Relaxed structures from a DFT study of an adlayer of CH3C on Si-terminated IrSi(011) (axes b < a < c)

They can include metastable forms and reference structures, such as a clean host or a free molecule. Learned potentials proposed many of the starting structures, and made any amorphous part.

A slab (C20H30Ir48Si48), relaxed in rev-vdW-DF2 with the first 48 atoms held:
146
Lattice="13.176 0 0 -5.5698 11.9409 0 0 0 25" pbc="T T F"
Si 6.923 2.416 6
Si -0.296 2.818 6
Si 2.237 5.401 6
Si 8.194 5.803 6
Si -2.449 8.386 6
Si 3.507 8.788 6
Si 6.04 11.371 6
Si -1.179 11.774 6
Ir 0.398 0.6 6.788
Ir 4.62 2.107 6.788
Ir 8.888 3.585 6.788
Ir -0.066 5.092 6.788
Ir 4.201 6.571 6.788
Ir 8.423 8.078 6.788
Ir -0.485 9.556 6.788
Ir 3.737 11.063 6.788
Ir 6.696 0.194 7.05
Ir 10.963 1.672 7.05
Ir 2.009 3.179 7.05
Ir 6.277 4.657 7.05
Ir -2.677 6.164 7.05
Ir 1.59 7.643 7.05
Ir 5.812 9.15 7.05
Ir -3.096 10.628 7.05
Si 2.703 0.961 7.837
Si 8.66 1.364 7.837
Si 11.193 3.947 7.837
Si 3.973 4.349 7.837
Si 6.506 6.932 7.837
Si -0.713 7.334 7.837
Si 1.82 9.917 7.837
Si 7.777 10.319 7.837
Si 12.434 0.724 8.916
Si 5.215 1.126 8.916
Si 7.747 3.709 8.916
Si 0.528 4.111 8.916
Si 3.061 6.694 8.916
Si 9.018 7.096 8.916
Si -1.625 9.68 8.916
Si 4.331 10.082 8.916
Ir 10.131 0.415 9.704
Ir 1.222 1.894 9.704
Ir 5.444 3.401 9.704
Ir 9.712 4.879 9.704
Ir 0.758 6.386 9.704
Ir 5.025 7.864 9.704
Ir -3.929 9.371 9.704
Ir 0.339 10.849 9.704
Ir 7.524 1.529 9.929
Ir 2.827 4.492 9.9
Ir 7.09 5.911 9.908
Ir -1.851 7.498 9.93
Ir 6.63 10.469 9.904
Ir -2.282 11.867 9.909
Ir 11.792 2.917 9.966
Ir 2.4 8.88 9.975
Si 3.51 2.266 10.595
Si -1.173 5.274 10.635
Si 7.312 8.247 10.59
Si 2.638 11.231 10.612
Si 9.535 2.601 10.689
Si 4.786 5.605 10.774
Si 0.136 8.599 10.782
Si -4.577 11.571 10.791
Si 8.509 4.884 11.833
Si 1.446 5.471 11.839
Si -0.007 1.899 11.866
Si 5.996 2.424 11.899
Si 3.805 7.879 11.871
Si -3.366 8.447 11.893
Si -0.856 10.74 11.925
Si 5.178 11.405 11.872
Ir 6.691 0.128 12.284
Ir 2.039 3.17 12.336
Ir 5.853 9.13 12.336
Ir -2.662 6.12 12.437
Ir 4.096 1.128 12.518
Ir 6.183 4.719 12.508
Ir 7.915 7.136 12.515
Ir 3.171 10.066 12.548
Ir -0.588 4.135 12.576
Ir -3.213 10.725 12.575
Ir 8.331 2.597 12.695
Ir -1.072 8.499 12.84
Ir 3.731 5.803 13.227
Ir 7.508 11.782 13.25
Ir 10.87 1.507 13.322
Ir 1.558 7.56 13.25
Si 10.4 4.036 13.458
Si 8.786 0.31 13.634
Si 1.936 1.042 13.603
Si 5.763 6.985 13.589
Si -0.345 6.149 13.769
Si 3.843 2.949 13.959
Si 7.642 8.951 13.969
Si 1.303 10.479 13.998
C 4.962 4.381 14.245
C -1.916 7.007 14.199
C -4.438 10.384 14.296
C 0.296 8.991 14.361
C 9.54 2.856 14.457
C 12.012 0.678 14.644
C 2.148 2.571 14.619
C 2.629 6.648 14.584
C 5.977 8.489 14.631
C 2.556 11.307 15.079
H 9.47 7.681 15.19
H 0.202 3.103 15.419
C -2.775 7.132 15.416
H 4.025 8.954 15.398
C 1.274 3.239 15.634
C 5.544 4.571 15.632
C 5.084 9.12 15.639
H 1.46 4.322 15.662
H 5.234 10.208 15.672
C -3.859 10.62 15.677
C 8.998 2.755 15.844
H 6.294 3.789 15.837
H 6.051 5.545 15.769
H 10.088 6.132 15.772
C 0.017 8.768 15.835
H -3.456 11.641 15.813
H -3.022 9.928 15.865
H 8.306 1.908 15.979
C 12.115 0.757 16.119
H 8.449 3.677 16.099
C 2.625 6.704 16.064
H -0.214 7.721 16.085
H -0.836 9.39 16.161
H -2.269 7.64 16.251
H -0.005 0.816 16.427
H 4.769 4.484 16.417
H 1.717 6.204 16.445
H 2.576 7.741 16.43
H 11.565 1.609 16.547
H 3.504 6.209 16.501
H 0.877 9.069 16.457
H -4.61 10.448 16.472
C 2.881 11.228 16.535
H 9.809 2.65 16.586
H 1.479 2.837 16.644
H 5.283 8.713 16.649
H 6.146 11.769 16.562
H 3.834 11.707 16.803
H 2.893 10.196 16.924
H 2.086 11.753 17.099

A slab (C20H30Ir48Si48), relaxed in rev-vdW-DF2 with the first 48 atoms held:
146
Lattice="13.176 0 0 -5.5698 11.9409 0 0 0 25" pbc="T T F"
Si 6.923 2.416 6
Si -0.296 2.818 6
Si 2.237 5.401 6
Si 8.194 5.803 6
Si -2.449 8.386 6
Si 3.507 8.788 6
Si 6.04 11.371 6
Si -1.179 11.774 6
Ir 0.398 0.6 6.788
Ir 4.62 2.107 6.788
Ir 8.888 3.585 6.788
Ir -0.066 5.092 6.788
Ir 4.201 6.571 6.788
Ir 8.423 8.078 6.788
Ir -0.485 9.556 6.788
Ir 3.737 11.063 6.788
Ir 6.696 0.194 7.05
Ir 10.963 1.672 7.05
Ir 2.009 3.179 7.05
Ir 6.277 4.657 7.05
Ir -2.677 6.164 7.05
Ir 1.59 7.643 7.05
Ir 5.812 9.15 7.05
Ir -3.096 10.628 7.05
Si 2.703 0.961 7.837
Si 8.66 1.364 7.837
Si 11.193 3.947 7.837
Si 3.973 4.349 7.837
Si 6.506 6.932 7.837
Si -0.713 7.334 7.837
Si 1.82 9.917 7.837
Si 7.777 10.319 7.837
Si 12.434 0.724 8.916
Si 5.215 1.126 8.916
Si 7.747 3.709 8.916
Si 0.528 4.111 8.916
Si 3.061 6.694 8.916
Si 9.018 7.096 8.916
Si -1.625 9.68 8.916
Si 4.331 10.082 8.916
Ir 10.131 0.415 9.704
Ir 1.222 1.894 9.704
Ir 5.444 3.401 9.704
Ir 9.712 4.879 9.704
Ir 0.758 6.386 9.704
Ir 5.025 7.864 9.704
Ir -3.929 9.371 9.704
Ir 0.339 10.849 9.704
Ir 7.525 1.538 9.935
Ir 2.831 4.496 9.907
Ir 7.087 5.91 9.909
Ir -1.852 7.498 9.932
Ir 6.634 10.468 9.884
Ir -2.281 11.87 9.913
Ir 11.791 2.919 9.976
Ir 2.408 8.882 9.975
Si 3.514 2.269 10.598
Si -1.172 5.277 10.644
Si 7.314 8.242 10.61
Si 2.626 11.24 10.588
Si 9.526 2.621 10.681
Si 4.796 5.596 10.809
Si 0.139 8.597 10.781
Si -4.578 11.566 10.801
Si 8.509 4.916 11.836
Si 1.441 5.46 11.844
Si 5.179 11.409 11.846
Si 0.009 1.908 11.867
Si 5.998 2.44 11.905
Si 3.838 7.869 11.874
Si -3.384 8.447 11.913
Si -0.859 10.742 11.927
Ir 6.691 0.122 12.291
Ir 2.049 3.168 12.344
Ir 5.876 9.162 12.33
Ir -2.66 6.135 12.44
Ir 4.103 1.133 12.521
Ir 6.196 4.713 12.538
Ir 3.169 10.036 12.51
Ir -0.59 4.139 12.59
Ir 7.889 7.153 12.55
Ir -3.213 10.726 12.581
Ir 8.329 2.615 12.698
Ir -1.058 8.503 12.844
Ir 10.911 1.561 13.201
Ir 1.577 7.533 13.249
Ir 3.798 5.831 13.269
Ir 7.506 11.787 13.267
Si 8.834 0.346 13.508
Si 10.398 4.066 13.483
Si 1.942 1.036 13.614
Si 5.769 7.094 13.711
Si -0.34 6.148 13.774
Si 3.85 2.954 13.965
Si 7.569 8.961 14.038
Si 1.32 10.462 13.981
C -1.906 7.017 14.203
C 4.991 4.368 14.265
C -4.456 10.375 14.304
C 9.547 2.845 14.438
C 0.326 8.967 14.361
C 11.967 0.699 14.597
C 2.161 2.563 14.63
C 2.623 6.619 14.6
C 3.005 10.875 14.659
H 9.481 7.707 15.182
C 6.43 8.017 15.16
H 0.225 3.172 15.379
C -2.766 7.163 15.417
H 4.959 10.421 15.448
C 5.616 4.493 15.641
C 1.29 3.216 15.656
H 6.266 5.376 15.746
C 3.896 10.292 15.706
C -3.861 10.62 15.679
C 9.074 2.6 15.833
H 6.241 3.606 15.845
H 1.545 4.277 15.782
H 10.1 6.169 15.791
C 0.06 8.757 15.839
H 3.734 9.21 15.818
H -3.487 11.652 15.821
H -3.002 9.95 15.851
H 8.601 1.61 15.968
C 11.958 0.827 16.07
H 8.329 3.363 16.11
C 2.57 6.628 16.081
H -0.208 7.72 16.092
H -2.26 7.688 16.242
H -0.765 9.41 16.176
H 12.007 1.885 16.37
H 4.854 4.53 16.442
H 1.554 6.384 16.433
H 0.944 9.026 16.445
H 12.793 0.284 16.538
H 11.01 0.432 16.47
H 3.285 5.921 16.526
H 2.788 7.638 16.466
H -4.592 10.419 16.485
H 1.417 2.722 16.637
H 9.903 2.682 16.556
C 6.214 8.021 16.637
H 3.714 10.763 16.691
H 5.322 7.459 16.953
H 6.138 9.045 17.043
H 7.086 7.561 17.141

A slab (C20H30Ir48Si48), relaxed in rev-vdW-DF2 with the first 48 atoms held:
146
Lattice="13.176 0 0 -5.5698 11.9409 0 0 0 25" pbc="T T F"
Si 6.923 2.416 6
Si -0.296 2.818 6
Si 2.237 5.401 6
Si 8.194 5.803 6
Si -2.449 8.386 6
Si 3.507 8.788 6
Si 6.04 11.371 6
Si -1.179 11.774 6
Ir 0.398 0.6 6.788
Ir 4.62 2.107 6.788
Ir 8.888 3.585 6.788
Ir -0.066 5.092 6.788
Ir 4.201 6.571 6.788
Ir 8.423 8.078 6.788
Ir -0.485 9.556 6.788
Ir 3.737 11.063 6.788
Ir 6.696 0.194 7.05
Ir 10.963 1.672 7.05
Ir 2.009 3.179 7.05
Ir 6.277 4.657 7.05
Ir -2.677 6.164 7.05
Ir 1.59 7.643 7.05
Ir 5.812 9.15 7.05
Ir -3.096 10.628 7.05
Si 2.703 0.961 7.837
Si 8.66 1.364 7.837
Si 11.193 3.947 7.837
Si 3.973 4.349 7.837
Si 6.506 6.932 7.837
Si -0.713 7.334 7.837
Si 1.82 9.917 7.837
Si 7.777 10.319 7.837
Si 12.434 0.724 8.916
Si 5.215 1.126 8.916
Si 7.747 3.709 8.916
Si 0.528 4.111 8.916
Si 3.061 6.694 8.916
Si 9.018 7.096 8.916
Si -1.625 9.68 8.916
Si 4.331 10.082 8.916
Ir 10.131 0.415 9.704
Ir 1.222 1.894 9.704
Ir 5.444 3.401 9.704
Ir 9.712 4.879 9.704
Ir 0.758 6.386 9.704
Ir 5.025 7.864 9.704
Ir -3.929 9.371 9.704
Ir 0.339 10.849 9.704
Ir 7.525 1.525 9.928
Ir 2.83 4.495 9.903
Ir 7.087 5.906 9.908
Ir -1.848 7.496 9.928
Ir 6.633 10.466 9.903
Ir -2.286 11.876 9.908
Ir 11.778 2.909 9.969
Ir 2.405 8.879 9.969
Si 3.511 2.271 10.598
Si -1.173 5.265 10.618
Si 7.314 8.241 10.598
Si 2.63 11.236 10.618
Si 9.5 2.62 10.747
Si 0.127 8.591 10.747
Si 4.798 5.599 10.789
Si -4.575 11.569 10.789
Si 8.502 4.836 11.847
Si 1.446 5.467 11.836
Si -0.871 10.806 11.847
Si 5.249 11.437 11.836
Si 0.014 1.9 11.867
Si 6.016 2.474 11.896
Si 3.817 7.871 11.867
Si -3.357 8.444 11.897
Ir 2.049 3.18 12.343
Ir 5.852 9.151 12.344
Ir 6.713 0.162 12.401
Ir -2.659 6.132 12.401
Ir 4.109 1.166 12.531
Ir 7.912 7.136 12.531
Ir -0.598 4.125 12.565
Ir 6.187 4.742 12.556
Ir 3.205 10.095 12.565
Ir -3.186 10.713 12.556
Ir 8.369 2.564 12.884
Ir -1.004 8.534 12.883
Ir 10.939 1.515 13.343
Ir 3.749 5.807 13.261
Ir 1.566 7.486 13.343
Ir 7.552 11.777 13.261
Si 10.39 4.048 13.426
Si 1.017 10.018 13.426
Si 1.964 1.05 13.617
Si 5.767 7.021 13.617
Si 9.017 0.142 13.776
Si -0.355 6.113 13.776
Si 3.844 2.992 13.972
Si 7.647 8.963 13.972
C 7.463 1.058 14.162
C -1.91 7.028 14.162
C 4.98 4.398 14.289
C -4.393 10.369 14.289
C 9.707 2.868 14.55
C 0.333 8.839 14.55
C 2.159 2.578 14.635
C 5.962 8.549 14.636
C 12.053 0.634 14.662
C 2.684 6.61 14.662
H 5.671 1.714 15.167
H 9.475 7.685 15.168
C 6.612 1.181 15.387
H 0.206 3.122 15.393
C -2.761 7.151 15.387
H 4.01 9.093 15.395
C 1.272 3.228 15.651
H 1.478 4.305 15.729
C 5.587 4.622 15.66
C 5.077 9.198 15.652
H 5.283 10.275 15.732
C -3.785 10.593 15.66
H 6.321 0.18 15.756
H 6.465 3.97 15.797
H 5.938 5.66 15.82
H 10.124 6.15 15.755
H -2.905 9.942 15.794
H -3.437 11.631 15.821
C 9.452 2.771 16.015
C 0.078 8.742 16.015
C 12.065 0.678 16.141
C 2.702 6.66 16.141
H 7.119 1.706 16.21
H -2.253 7.675 16.211
H 9.18 1.757 16.349
H 8.645 3.459 16.317
H -0.189 7.727 16.35
H -0.735 9.426 16.315
H 11.099 0.312 16.529
H 12.168 1.714 16.501
H 4.876 4.379 16.473
H 1.753 6.254 16.533
H 2.762 7.699 16.5
H -4.493 10.347 16.473
H 12.874 0.071 16.572
H 1.437 2.78 16.649
H 10.354 3.07 16.576
H 3.535 6.086 16.569
H 5.242 8.749 16.649
H 0.977 9.048 16.576

A slab (C24H36Ir48Si48), relaxed in rev-vdW-DF2 with the first 48 atoms held:
156
Lattice="13.176 0 0 -5.5698 11.9409 0 0 0 25" pbc="T T F"
Si 6.923 2.416 6
Si -0.296 2.818 6
Si 2.237 5.401 6
Si 8.194 5.803 6
Si -2.449 8.386 6
Si 3.507 8.788 6
Si 6.04 11.371 6
Si -1.179 11.774 6
Ir 0.398 0.6 6.788
Ir 4.62 2.107 6.788
Ir 8.888 3.585 6.788
Ir -0.066 5.092 6.788
Ir 4.201 6.571 6.788
Ir 8.423 8.078 6.788
Ir -0.485 9.556 6.788
Ir 3.737 11.063 6.788
Ir 6.696 0.194 7.05
Ir 10.963 1.672 7.05
Ir 2.009 3.179 7.05
Ir 6.277 4.657 7.05
Ir -2.677 6.164 7.05
Ir 1.59 7.643 7.05
Ir 5.812 9.15 7.05
Ir -3.096 10.628 7.05
Si 2.703 0.961 7.837
Si 8.66 1.364 7.837
Si 11.193 3.947 7.837
Si 3.973 4.349 7.837
Si 6.506 6.932 7.837
Si -0.713 7.334 7.837
Si 1.82 9.917 7.837
Si 7.777 10.319 7.837
Si 12.434 0.724 8.916
Si 5.215 1.126 8.916
Si 7.747 3.709 8.916
Si 0.528 4.111 8.916
Si 3.061 6.694 8.916
Si 9.018 7.096 8.916
Si -1.625 9.68 8.916
Si 4.331 10.082 8.916
Ir 10.131 0.415 9.704
Ir 1.222 1.894 9.704
Ir 5.444 3.401 9.704
Ir 9.712 4.879 9.704
Ir 0.758 6.386 9.704
Ir 5.025 7.864 9.704
Ir -3.929 9.371 9.704
Ir 0.339 10.849 9.704
Ir 7.53 1.535 9.911
Ir 2.826 4.464 9.915
Ir 7.093 5.94 9.914
Ir -1.842 7.506 9.911
Ir 6.629 10.435 9.916
Ir -2.281 11.911 9.915
Ir 11.797 2.951 10.036
Ir 2.424 8.921 10.036
Si -1.153 5.284 10.63
Si 2.65 11.255 10.631
Si 3.535 2.225 10.743
Si 9.524 2.636 10.722
Si 4.769 5.631 10.725
Si 7.339 8.195 10.742
Si 0.151 8.607 10.722
Si -4.604 11.601 10.727
Si 6.036 2.495 11.841
Si 8.528 4.998 11.819
Si -3.338 8.467 11.842
Si -0.845 10.97 11.82
Si 0.051 2.011 11.862
Si 1.382 5.425 11.852
Si 3.853 7.981 11.862
Si 5.185 11.395 11.852
Ir 6.732 0.27 12.306
Ir -2.641 6.24 12.305
Ir 2.194 3.213 12.484
Ir 6.209 4.831 12.48
Ir 5.995 9.182 12.481
Ir -3.163 10.8 12.484
Ir -0.657 4.135 12.616
Ir 3.146 10.107 12.616
Ir 8.335 2.742 12.712
Ir -1.039 8.714 12.713
Ir 4.289 1.266 13.141
Ir 10.91 1.689 13.118
Ir 8.092 7.233 13.138
Ir 1.535 7.661 13.116
Ir 3.665 5.915 13.242
Ir 7.471 11.883 13.24
Si 8.881 0.435 13.486
Si 1.889 0.984 13.499
Si -0.492 6.404 13.487
Si 5.692 6.953 13.498
Si 4.274 3.511 13.598
Si 8.069 9.477 13.604
C 9.709 3.121 14.244
Si 10.493 4.785 14.179
C 0.335 9.093 14.244
Si 1.121 10.757 14.181
C 5.739 0.444 14.34
C 9.54 6.412 14.338
C 5.162 4.797 14.446
C -4.213 10.761 14.447
C 11.866 0.798 14.533
C 2.769 2.208 14.465
C 2.487 6.767 14.533
C 6.573 8.177 14.464
C -0.89 5.038 14.665
C 2.914 11.01 14.665
H 6.523 2.355 15.091
H -2.843 8.322 15.083
C 6.229 1.354 15.449
C -3.146 7.324 15.446
H 1.006 4.508 15.543
H 4.816 10.483 15.532
C 9.274 2.798 15.666
H 6.729 5.578 15.744
C -0.096 8.768 15.667
H 8.983 1.746 15.819
C -0.066 4.485 15.784
C 5.769 5.04 15.807
H -0.4 7.718 15.815
C 3.746 10.463 15.781
C -3.609 11.004 15.808
H -2.693 11.616 15.759
C 2.782 2.563 15.934
C 6.58 8.521 15.936
C 11.89 0.78 16.013
H 7.075 0.926 16.011
H -0.333 3.439 16.003
H 8.411 3.425 15.951
C 2.497 6.746 16.013
H -2.304 6.894 16.014
H -0.95 9.404 15.959
H 3.48 9.42 16.009
H 5.408 1.49 16.176
H 3.207 3.557 16.153
H 9.208 7.471 16.169
H 7.015 9.509 16.166
H -0.506 1.489 16.348
H 5.968 4.084 16.32
H -3.332 10.049 16.283
H 1.768 2.53 16.36
H 10.079 3.033 16.389
H 2.857 5.781 16.402
H 3.206 7.519 16.361
H 5.563 8.496 16.355
H 0.716 8.988 16.386
H 6.606 11.731 16.399
H 10.941 1.086 16.47
H 3.39 1.828 16.487
H 5.101 5.628 16.459
H 1.519 6.972 16.456
H 7.176 7.774 16.487
H -4.314 11.514 16.486
H -0.221 5.063 16.716
H 3.599 11.048 16.711

A slab (C24H36Ir48Si48), relaxed in rev-vdW-DF2 with the first 48 atoms held:
156
Lattice="13.176 0 0 -5.5698 11.9409 0 0 0 25" pbc="T T F"
Si 6.923 2.416 6
Si -0.296 2.818 6
Si 2.237 5.401 6
Si 8.194 5.803 6
Si -2.449 8.386 6
Si 3.507 8.788 6
Si 6.04 11.371 6
Si -1.179 11.774 6
Ir 0.398 0.6 6.788
Ir 4.62 2.107 6.788
Ir 8.888 3.585 6.788
Ir -0.066 5.092 6.788
Ir 4.201 6.571 6.788
Ir 8.423 8.078 6.788
Ir -0.485 9.556 6.788
Ir 3.737 11.063 6.788
Ir 6.696 0.194 7.05
Ir 10.963 1.672 7.05
Ir 2.009 3.179 7.05
Ir 6.277 4.657 7.05
Ir -2.677 6.164 7.05
Ir 1.59 7.643 7.05
Ir 5.812 9.15 7.05
Ir -3.096 10.628 7.05
Si 2.703 0.961 7.837
Si 8.66 1.364 7.837
Si 11.193 3.947 7.837
Si 3.973 4.349 7.837
Si 6.506 6.932 7.837
Si -0.713 7.334 7.837
Si 1.82 9.917 7.837
Si 7.777 10.319 7.837
Si 12.434 0.724 8.916
Si 5.215 1.126 8.916
Si 7.747 3.709 8.916
Si 0.528 4.111 8.916
Si 3.061 6.694 8.916
Si 9.018 7.096 8.916
Si -1.625 9.68 8.916
Si 4.331 10.082 8.916
Ir 10.131 0.415 9.704
Ir 1.222 1.894 9.704
Ir 5.444 3.401 9.704
Ir 9.712 4.879 9.704
Ir 0.758 6.386 9.704
Ir 5.025 7.864 9.704
Ir -3.929 9.371 9.704
Ir 0.339 10.849 9.704
Ir 2.833 4.479 9.922
Ir 7.095 5.941 9.917
Ir -1.838 7.515 9.93
Ir 6.633 10.44 9.917
Ir -2.281 11.909 9.92
Ir 7.52 1.527 9.99
Ir -1.376 2.952 10.035
Ir 2.431 8.919 10.033
Si -1.153 5.286 10.635
Si 2.638 11.265 10.614
Si 3.52 2.237 10.725
Si 9.538 2.637 10.73
Si 4.782 5.628 10.721
Si 7.351 8.196 10.739
Si 0.157 8.607 10.731
Si -4.59 11.594 10.747
Si 6.076 2.522 11.823
Si 8.532 4.969 11.826
Si 3.875 7.955 11.849
Si -0.839 10.969 11.818
Si 5.247 11.452 11.84
Si 0.051 2.012 11.864
Si 1.375 5.451 11.864
Si -3.345 8.489 11.855
Ir -2.647 6.237 12.312
Ir 6.697 0.248 12.548
Ir 2.191 3.238 12.488
Ir 6.202 4.859 12.495
Ir 6.01 9.198 12.465
Ir 3.234 10.1 12.54
Ir -3.143 10.833 12.53
Ir -0.66 4.135 12.622
Ir 8.347 2.716 12.714
Ir -1.059 8.705 12.724
Ir 8.099 7.226 13.125
Ir 1.525 7.681 13.149
Ir 4.274 1.334 13.156
Ir 10.922 1.692 13.177
Ir 3.675 5.964 13.299
Ir 7.48 11.882 13.261
Si 1.873 1.022 13.523
Si -0.496 6.402 13.495
Si 5.711 6.998 13.51
Si 8.93 0.4 13.567
Si 4.276 3.587 13.557
Si 8.046 9.461 13.648
Si 1.448 10.341 14.004
C 5.708 0.677 14.238
Si 10.481 4.764 14.186
C 9.685 3.107 14.274
C 9.539 6.397 14.332
C 0.213 9.066 14.332
C 2.741 2.256 14.478
C 5.174 4.818 14.464
C 6.615 8.205 14.493
C -4.225 10.748 14.467
C 11.903 0.818 14.577
C 2.488 6.794 14.576
C -0.902 5.029 14.668
C 3.082 10.9 14.705
H -2.846 8.303 15.083
C -3.15 7.304 15.442
H 5.046 10.485 15.46
H 0.991 4.496 15.557
C 5.954 0.748 15.701
C 9.159 2.78 15.664
H 8.857 1.723 15.792
C -0.083 4.457 15.784
C 5.796 5.007 15.82
H 6.71 5.622 15.787
C -0.175 8.767 15.762
C 3.995 10.356 15.751
C -3.664 10.998 15.84
C 2.802 2.668 15.93
H 8.277 3.405 15.889
H -0.49 7.726 15.928
H 3.839 9.281 15.915
H -3.01 11.883 15.896
H 6.936 0.357 16.008
H 5.883 1.807 16.01
H -0.344 3.406 15.974
H -2.311 6.867 16.008
C 6.625 8.466 15.987
C 11.958 0.843 16.057
H 3.129 3.71 16.082
C 2.431 6.8 16.055
H -1.018 9.412 16.063
H 5.163 0.205 16.249
H 9.208 7.449 16.17
H -3.065 10.132 16.168
H 6.084 4.033 16.252
H 6.958 9.481 16.259
H -0.311 1.4 16.354
H 1.822 2.556 16.419
H 9.906 3.009 16.45
H 1.399 6.693 16.416
H 2.795 7.772 16.433
H 5.636 8.301 16.437
H 11.088 1.324 16.521
H 3.515 2.028 16.476
H 5.101 5.483 16.534
H 3.05 6.007 16.5
H 7.321 7.764 16.476
H 0.656 8.986 16.457
H 6.503 11.769 16.47
H -4.465 11.134 16.587
H -0.256 5.011 16.729
H 3.843 10.87 16.721

A slab (C24H36Ir48Si48), relaxed in rev-vdW-DF2 with the first 48 atoms held:
156
Lattice="13.176 0 0 -5.5698 11.9409 0 0 0 25" pbc="T T F"
Si 6.923 2.416 6
Si -0.296 2.818 6
Si 2.237 5.401 6
Si 8.194 5.803 6
Si -2.449 8.386 6
Si 3.507 8.788 6
Si 6.04 11.371 6
Si -1.179 11.774 6
Ir 0.398 0.6 6.788
Ir 4.62 2.107 6.788
Ir 8.888 3.585 6.788
Ir -0.066 5.092 6.788
Ir 4.201 6.571 6.788
Ir 8.423 8.078 6.788
Ir -0.485 9.556 6.788
Ir 3.737 11.063 6.788
Ir 6.696 0.194 7.05
Ir 10.963 1.672 7.05
Ir 2.009 3.179 7.05
Ir 6.277 4.657 7.05
Ir -2.677 6.164 7.05
Ir 1.59 7.643 7.05
Ir 5.812 9.15 7.05
Ir -3.096 10.628 7.05
Si 2.703 0.961 7.837
Si 8.66 1.364 7.837
Si 11.193 3.947 7.837
Si 3.973 4.349 7.837
Si 6.506 6.932 7.837
Si -0.713 7.334 7.837
Si 1.82 9.917 7.837
Si 7.777 10.319 7.837
Si 12.434 0.724 8.916
Si 5.215 1.126 8.916
Si 7.747 3.709 8.916
Si 0.528 4.111 8.916
Si 3.061 6.694 8.916
Si 9.018 7.096 8.916
Si -1.625 9.68 8.916
Si 4.331 10.082 8.916
Ir 10.131 0.415 9.704
Ir 1.222 1.894 9.704
Ir 5.444 3.401 9.704
Ir 9.712 4.879 9.704
Ir 0.758 6.386 9.704
Ir 5.025 7.864 9.704
Ir -3.929 9.371 9.704
Ir 0.339 10.849 9.704
Ir 7.534 1.536 9.937
Ir 2.827 4.466 9.893
Ir 7.093 5.949 9.924
Ir -1.837 7.503 9.913
Ir 6.645 10.451 9.943
Ir -2.274 11.918 9.919
Ir 11.797 2.946 10.032
Ir 2.426 8.924 10.032
Si -1.156 5.277 10.636
Si 2.633 11.258 10.638
Si 3.514 2.23 10.745
Si 9.53 2.639 10.74
Si 4.765 5.632 10.728
Si 0.165 8.589 10.724
Si -4.586 11.617 10.743
Si 7.329 8.199 10.783
Si 6.034 2.489 11.827
Si 8.513 5.018 11.822
Si 1.382 5.41 11.842
Si -3.31 8.455 11.818
Si -0.779 10.899 11.812
Si 5.117 11.376 11.845
Si 0.095 1.995 11.871
Si 3.872 7.981 11.86
Ir -2.669 6.238 12.299
Ir 6.678 0.286 12.356
Ir 2.167 3.229 12.448
Ir 6.215 4.816 12.493
Ir 5.968 9.165 12.52
Ir -3.059 10.706 12.529
Ir -0.685 4.117 12.617
Ir 3.122 10.106 12.621
Ir 8.318 2.739 12.723
Ir -0.995 8.659 12.734
Ir 10.894 1.694 13.122
Ir 1.582 7.627 13.082
Ir 7.414 11.82 13.072
Ir 3.684 5.867 13.211
Ir 8.092 7.355 13.22
Ir 4.15 1.118 13.259
Si 8.859 0.446 13.489
Si 4.306 3.425 13.5
Si -0.488 6.373 13.476
Si 5.689 6.934 13.488
Si 8.191 9.645 13.506
Si 1.709 0.797 14.005
Si 10.455 4.801 14.18
Si 1.127 10.72 14.237
C 9.706 3.117 14.251
C 0.402 9.016 14.276
C 5.786 0.429 14.355
C 2.551 2.369 14.373
C 5.118 4.715 14.415
C 9.521 6.441 14.363
C -2.548 11.562 14.376
C 11.876 0.761 14.467
C 2.585 6.791 14.513
C 6.509 8.142 14.477
C -0.929 5.033 14.663
C 2.931 11.006 14.665
H 6.472 2.383 15.068
H -2.872 8.339 15.141
C 6.247 1.37 15.442
C -3.118 7.318 15.48
H 4.876 10.575 15.472
H 0.933 4.543 15.614
C 9.325 2.768 15.683
C 0.051 8.515 15.679
C -2.148 11.072 15.724
H 9.059 1.709 15.832
C 2.745 2.873 15.799
H 3.009 3.94 15.849
C -0.143 4.506 15.819
C 5.686 4.941 15.786
H 0.106 7.421 15.776
C 3.818 10.49 15.754
H -1.157 10.615 15.765
C 12.005 0.746 15.943
H 6.567 4.298 15.942
C 6.631 8.591 15.902
H 7.13 0.993 15.982
H 8.464 3.376 16.013
H 6.019 5.976 15.968
H -2.236 6.889 15.982
C 2.709 6.891 15.987
H -0.966 8.796 15.974
H 3.627 9.429 15.971
H 7.151 9.559 16.021
H -0.403 3.463 16.056
H -2.894 10.347 16.099
H -0.327 1.413 16.206
H 5.441 1.467 16.193
H 9.27 7.41 16.249
H 3.549 2.312 16.303
H 3.737 6.661 16.301
H 6.701 11.687 16.318
H 1.831 2.727 16.395
H 10.153 3.006 16.377
H 2.418 7.873 16.38
H 5.648 8.673 16.39
H 0.719 8.954 16.445
H -2.142 11.918 16.437
H 11.111 1.111 16.467
H 2.048 6.148 16.465
H 7.219 7.85 16.472
H 4.953 4.682 16.571
H -0.341 5.104 16.731
H 3.665 11.055 16.695
